Relaxed point defects in ZnSnO3 (R3c)

Each is one defect in a periodic cell, named by the atoms that it adds and removes. Nearby atoms may have rearranged, and its site needn't be the most stable one. Unless it was free, the lattice is the bulk crystal's, which may come from another functional.

Sn in place of one Zn atom (O48Sn17Zn15, charge +2), loosely relaxed in r2SCAN:
80
Lattice="-5.27 -9.1279 0 -10.54 0 0 -5.27 -3.0426 -9.3468" pbc="T T T"
Sn -15.798 -12.157 -9.326
Sn -18.439 -7.626 -9.326
Sn -13.194 -7.602 -9.325
Sn -5.271 -3.043 -9.323
O -16.554 -10.536 -8.359
O -14.215 -9.067 -8.358
O -16.659 -7.778 -8.357
O -11.396 -7.757 -8.373
O -8.662 -5.988 -8.376
O -11.561 -4.508 -8.375
O -11.296 -10.55 -8.328
O -8.951 -9.083 -8.34
O -13.932 -5.96 -8.341
O -6.292 -4.506 -8.324
O -14.032 -3.197 -8.324
O -8.739 -3.21 -8.339
Zn -18.424 -10.643 -7.754
Zn -13.191 -10.635 -7.755
Zn -15.816 -6.108 -7.751
Zn -10.538 -6.084 -7.702
Sn -15.809 -9.128 -7.002
Sn -10.564 -9.097 -7.016
Sn -13.136 -4.559 -7.017
Sn -7.92 -4.6 -7.016
O -14.783 -10.614 -6.035
O -9.55 -10.604 -5.975
O -17.613 -9.278 -6.038
O -12.333 -9.321 -6.009
O -15.038 -7.494 -6.035
O -9.8 -7.501 -6.022
O -12.139 -6.018 -6.02
O -6.845 -6.019 -6.007
O -14.951 -4.686 -5.976
O -9.685 -4.738 -6.022
O -7.123 -2.967 -5.975
O -12.445 -2.916 -6.01
Zn -13.148 -7.604 -5.383
Zn -7.922 -7.586 -5.384
Zn -10.549 -3.069 -5.383
Sn -5.27 -3.042 -5.178
Sn -18.368 -10.6 -4.641
Sn -13.258 -10.607 -4.642
Sn -15.806 -6.176 -4.641
Sn -10.54 -6.086 -4.649
O -13.95 -8.99 -3.67
O -8.662 -9.024 -3.681
O -11.584 -7.561 -3.695
O -6.319 -7.585 -3.67
O -8.739 -6.252 -3.695
O -14.026 -6.241 -3.678
O -11.294 -4.442 -3.697
O -5.975 -4.427 -3.714
O -8.93 -2.989 -3.68
O -3.715 -2.962 -3.716
O -11.353 -1.682 -3.669
O -6.118 -1.737 -3.714
Zn -15.812 -9.13 -2.966
Zn -10.537 -9.114 -3.028
Zn -13.163 -4.574 -3.029
Zn -7.915 -4.568 -3.029
Sn -13.167 -7.6 -2.311
Sn -7.915 -7.602 -2.311
Sn -10.539 -3.054 -2.311
Sn -5.271 -3.043 -2.179
O -12.122 -9.089 -1.369
O -7.149 -5.951 -1.37
O -12.354 -3.217 -1.372
O -6.873 -9.063 -1.328
O -14.956 -7.778 -1.332
O -9.695 -7.771 -1.344
O -12.421 -5.976 -1.344
O -9.506 -4.51 -1.344
O -4.228 -4.538 -1.346
O -7.087 -3.2 -1.347
O -9.798 -1.419 -1.33
O -4.499 -1.392 -1.348
Zn -10.539 -6.086 -0.707
Zn -5.283 -6.109 -0.701
Zn -7.919 -1.502 -0.706
Zn -2.612 -1.522 -0.702
